Relaxed structures: Pm-3m PdCu3(110) on F-43m CdTe(110)

3 cells of PdCu3(110) on 2 of CdTe(110), with [1-11] along [001]; the film is strained by +2.8% and +2.8% in the plane and −1.4% along its normal. The learned potential PET-MAD placed the film on the substrate, for up to three pairs of terminations. DFT then relaxed up to 6 Å on each side of the interface, with the rest of the substrate held and the rest of the film rigid, and the same atoms of each slab alone.

The interface (20 Cd, 45 Cu, 15 Pd and 20 Te atoms), relaxed in r2SCAN+rVV10:
100
Lattice="0 6.5269 0 -9.2304 0 0 0 0 48" pbc="T T F"
Te -4.618 5.041 7.06
Te -0.002 5.041 7.06
Cd -6.927 3.733 7.866
Cd -2.311 3.733 7.866
Cd -4.616 6.459 9.48
Cd -0.001 6.459 9.48
Te -6.926 1.579 9.608
Te -2.31 1.579 9.608
Cd -6.923 3.264 11.87
Cd -2.308 3.264 11.87
Te -4.615 4.895 11.87
Te 0 4.895 11.87
Cd -4.615 0 14.178
Cd 0 0 14.178
Te -6.923 1.632 14.178
Te -2.308 1.632 14.178
Cd -6.923 3.264 16.485
Cd -2.308 3.264 16.485
Te -4.615 4.895 16.485
Te 0 4.895 16.485
Cd -4.615 0 18.793
Cd 0 0 18.793
Te -6.923 1.632 18.793
Te -2.308 1.632 18.793
Cd -6.923 3.264 21.101
Cd -2.308 3.264 21.101
Te -4.615 4.895 21.101
Te 0 4.895 21.101
Cd -4.615 0 23.408
Cd 0 0 23.408
Te -6.923 1.632 23.408
Te -2.308 1.632 23.408
Cd -6.955 3.269 25.684
Cd -2.329 3.297 25.668
Te -4.653 4.904 25.684
Te -0.023 4.915 25.728
Te -7.06 1.908 28.213
Te -2.483 1.91 28.161
Cd -4.217 5.944 28.26
Cd -8.929 5.819 28.363
Pd -0.227 1.764 29.628
Cu -4.847 1.805 29.688
Pd -6.497 6.166 29.696
Cu -7.81 3.874 29.775
Pd -3.252 3.921 29.751
Cu -1.914 6.192 29.767
Cu -5.588 4.022 30.99
Cu -0.963 3.983 30.96
Cu -8.745 6.109 31.031
Cu -4.138 6.105 31.007
Cu -7.197 1.765 31.081
Cu -2.498 1.814 31.068
Pd -4.851 1.794 32.238
Cu -0.239 1.787 32.237
Pd -7.92 3.969 32.274
Cu -3.321 3.967 32.277
Cu -6.399 6.139 32.259
Pd -1.804 6.13 32.273
Cu -7.156 1.787 33.544
Cu -2.555 1.781 33.541
Cu -5.624 3.954 33.529
Cu -1.014 3.952 33.518
Cu -8.713 6.142 33.541
Cu -4.1 6.15 33.536
Cu -4.861 1.785 34.794
Pd -0.246 1.785 34.794
Cu -7.938 3.961 34.794
Pd -3.323 3.961 34.794
Pd -6.399 6.136 34.794
Cu -1.784 6.136 34.794
Cu -7.169 1.785 36.071
Cu -2.553 1.785 36.071
Cu -5.63 3.961 36.071
Cu -1.015 3.961 36.071
Cu -8.707 6.136 36.071
Cu -4.092 6.136 36.071
Pd -4.859 1.785 37.326
Cu -0.245 1.786 37.343
Pd -7.936 3.961 37.326
Cu -3.322 3.962 37.343
Cu -6.399 6.138 37.343
Pd -1.783 6.137 37.326
Cu -7.172 1.78 38.552
Cu -2.546 1.794 38.552
Cu -5.623 3.97 38.552
Cu -1.018 3.955 38.552
Cu -8.7 6.145 38.552
Cu -4.095 6.131 38.552
Cu -4.858 1.789 39.911
Pd -0.244 1.788 39.922
Cu -7.935 3.964 39.911
Pd -3.321 3.963 39.922
Pd -6.398 6.139 39.922
Cu -1.781 6.14 39.911
Cu -2.591 1.733 40.952
Cu -7.126 1.846 40.951
Cu -5.668 3.908 40.952
Cu -0.973 4.021 40.951
Cu -8.744 6.084 40.952
Cu -4.05 6.197 40.951

The strained slab of Pm-3m PdCu3(110) alone (45 Cu and 15 Pd atoms), relaxed in r2SCAN+rVV10:
60
Lattice="0 6.5269 0 -9.2304 0 0 0 0 25.6" pbc="T T F"
Pd -0.253 1.78 7.22
Pd -3.33 3.955 7.22
Pd -6.407 6.131 7.22
Cu -4.869 1.78 7.267
Cu -7.946 3.955 7.267
Cu -1.792 6.131 7.267
Cu -7.176 1.78 8.411
Cu -2.559 1.781 8.411
Cu -5.636 3.957 8.411
Cu -1.023 3.956 8.411
Cu -8.713 6.132 8.411
Cu -4.1 6.131 8.411
Pd -4.867 1.781 9.717
Cu -0.252 1.781 9.693
Pd -7.944 3.957 9.717
Cu -3.329 3.957 9.693
Cu -6.406 6.132 9.693
Pd -1.791 6.132 9.717
Cu -7.177 1.779 10.97
Cu -2.56 1.781 10.97
Cu -5.637 3.957 10.97
Cu -1.023 3.955 10.97
Cu -8.713 6.132 10.97
Cu -4.1 6.13 10.97
Cu -4.869 1.78 12.226
Pd -0.254 1.78 12.226
Cu -7.946 3.955 12.226
Pd -3.33 3.955 12.226
Pd -6.407 6.131 12.226
Cu -1.792 6.131 12.226
Cu -7.176 1.78 13.503
Cu -2.561 1.78 13.503
Cu -5.638 3.955 13.503
Cu -1.023 3.955 13.503
Cu -8.715 6.131 13.503
Cu -4.099 6.131 13.503
Pd -4.867 1.78 14.758
Cu -0.253 1.781 14.775
Pd -7.944 3.955 14.758
Cu -3.33 3.956 14.775
Cu -6.407 6.132 14.775
Pd -1.79 6.131 14.758
Cu -7.179 1.774 15.984
Cu -2.554 1.788 15.984
Cu -1.026 3.95 15.984
Cu -5.631 3.964 15.984
Cu -8.708 6.14 15.984
Cu -4.103 6.125 15.984
Cu -4.866 1.783 17.343
Cu -7.943 3.959 17.343
Cu -1.789 6.135 17.343
Pd -0.252 1.782 17.354
Pd -3.329 3.958 17.354
Pd -6.405 6.134 17.354
Cu -2.598 1.727 18.384
Cu -7.134 1.84 18.383
Cu -5.675 3.903 18.384
Cu -0.98 4.016 18.383
Cu -8.752 6.079 18.384
Cu -4.057 6.191 18.383

The interface (20 Cd, 45 Cu, 15 Pd and 20 Te atoms), relaxed in r2SCAN+rVV10:
100
Lattice="0 6.5269 0 -9.2304 0 0 0 0 48" pbc="T T F"
Te -4.618 5.041 7.034
Te -0.002 5.041 7.034
Cd -6.927 3.733 7.84
Cd -2.311 3.733 7.84
Cd -4.616 6.459 9.454
Cd -0.001 6.459 9.454
Te -6.926 1.579 9.582
Te -2.31 1.579 9.582
Cd -6.923 3.264 11.845
Cd -2.308 3.264 11.845
Te -4.615 4.895 11.845
Te 0 4.895 11.845
Cd -4.615 0 14.152
Cd 0 0 14.152
Te -6.923 1.632 14.152
Te -2.308 1.632 14.152
Cd -6.923 3.264 16.46
Cd -2.308 3.264 16.46
Te -4.615 4.895 16.46
Te 0 4.895 16.46
Cd -4.615 0 18.767
Cd 0 0 18.767
Te -6.923 1.632 18.767
Te -2.308 1.632 18.767
Cd -6.923 3.264 21.075
Cd -2.308 3.264 21.075
Te -4.615 4.895 21.075
Te 0 4.895 21.075
Cd -4.615 0 23.383
Cd 0 0 23.383
Te -6.923 1.632 23.383
Te -2.308 1.632 23.383
Te -0.02 4.856 25.631
Cd -6.925 3.257 25.674
Cd -2.356 3.276 25.676
Te -4.658 4.906 25.665
Te -2.479 1.791 28.122
Te -7.11 1.845 28.209
Cd -8.974 5.755 28.25
Cd -4.242 5.781 28.293
Cu -0.235 1.701 29.637
Cu -4.892 1.67 29.653
Cu -7.94 3.816 29.741
Cu -3.232 3.844 29.719
Cu -6.47 6.113 29.723
Cu -1.9 5.961 29.774
Pd -5.614 3.916 30.833
Cu -7.186 1.713 30.944
Pd -2.551 1.703 30.925
Cu -0.999 3.866 30.86
Pd -8.751 5.997 30.906
Cu -4.123 6.035 30.904
Cu -4.873 1.722 32.159
Cu -0.241 1.69 32.165
Cu -7.918 3.873 32.208
Cu -3.328 3.883 32.199
Cu -6.428 6.047 32.197
Cu -1.802 6.059 32.227
Cu -2.562 1.707 33.434
Cu -5.632 3.872 33.414
Pd -1.016 3.867 33.424
Cu -8.717 6.057 33.445
Pd -4.107 6.072 33.444
Pd -7.173 1.696 33.452
Cu -4.868 1.702 34.698
Cu -0.253 1.702 34.698
Cu -7.945 3.878 34.698
Cu -3.33 3.878 34.698
Cu -6.406 6.054 34.698
Cu -1.791 6.054 34.698
Cu -7.176 1.702 35.975
Pd -2.56 1.702 35.975
Pd -5.637 3.878 35.975
Cu -1.022 3.878 35.975
Pd -8.714 6.054 35.975
Cu -4.099 6.054 35.975
Cu -4.867 1.705 37.227
Cu -0.252 1.702 37.225
Cu -7.943 3.881 37.227
Cu -3.329 3.877 37.225
Cu -6.405 6.053 37.225
Cu -1.79 6.056 37.227
Pd -7.176 1.701 38.483
Cu -2.562 1.701 38.494
Cu -5.639 3.876 38.494
Pd -1.022 3.877 38.483
Cu -8.716 6.052 38.494
Pd -4.099 6.052 38.483
Cu -4.867 1.702 39.786
Cu -0.25 1.704 39.788
Cu -7.944 3.878 39.786
Cu -3.327 3.879 39.788
Cu -6.404 6.055 39.788
Cu -1.79 6.053 39.786
Cu -7.174 1.701 40.94
Cu -1.02 3.876 40.94
Cu -4.097 6.052 40.94
Pd -2.559 1.703 40.979
Pd -5.636 3.878 40.979
Pd -8.713 6.054 40.979

The strained slab of Pm-3m PdCu3(110) alone (45 Cu and 15 Pd atoms), relaxed in r2SCAN+rVV10:
60
Lattice="0 6.5269 0 -9.2304 0 0 0 0 25.6" pbc="T T F"
Cu -4.906 1.65 7.205
Cu -0.211 1.762 7.207
Cu -7.983 3.825 7.204
Cu -3.289 3.938 7.207
Cu -1.831 6.001 7.205
Cu -6.364 6.112 7.206
Cu -7.174 1.704 8.251
Pd -2.56 1.705 8.251
Pd -5.637 3.879 8.251
Cu -1.021 3.881 8.25
Pd -8.713 6.055 8.25
Cu -4.098 6.056 8.252
Cu -4.863 1.71 9.603
Cu -0.264 1.687 9.604
Cu -7.942 3.884 9.602
Cu -3.341 3.864 9.603
Cu -6.417 6.039 9.603
Cu -1.786 6.062 9.603
Pd -7.181 1.696 10.838
Cu -2.566 1.696 10.83
Cu -5.644 3.872 10.83
Pd -1.028 3.872 10.838
Cu -8.719 6.047 10.829
Pd -4.104 6.048 10.838
Cu -4.874 1.695 12.099
Cu -0.259 1.695 12.099
Cu -7.951 3.87 12.099
Cu -3.336 3.87 12.099
Cu -6.413 6.046 12.099
Cu -1.797 6.046 12.099
Cu -7.182 1.695 13.377
Pd -2.567 1.695 13.377
Pd -5.643 3.87 13.377
Cu -1.028 3.87 13.377
Pd -8.72 6.046 13.377
Cu -4.105 6.046 13.377
Cu -4.873 1.697 14.628
Cu -0.258 1.694 14.626
Cu -7.95 3.873 14.628
Cu -3.335 3.87 14.626
Cu -6.412 6.045 14.626
Cu -1.796 6.048 14.628
Pd -7.182 1.693 15.884
Cu -2.568 1.693 15.896
Cu -5.645 3.869 15.896
Pd -1.028 3.869 15.884
Cu -8.722 6.044 15.896
Pd -4.105 6.045 15.884
Cu -4.873 1.695 17.188
Cu -0.256 1.696 17.189
Cu -7.95 3.87 17.188
Cu -3.333 3.871 17.189
Cu -6.41 6.047 17.189
Cu -1.796 6.046 17.188
Cu -7.18 1.693 18.341
Cu -1.026 3.869 18.341
Cu -4.103 6.044 18.341
Pd -2.565 1.695 18.381
Pd -5.642 3.871 18.381
Pd -8.719 6.046 18.381
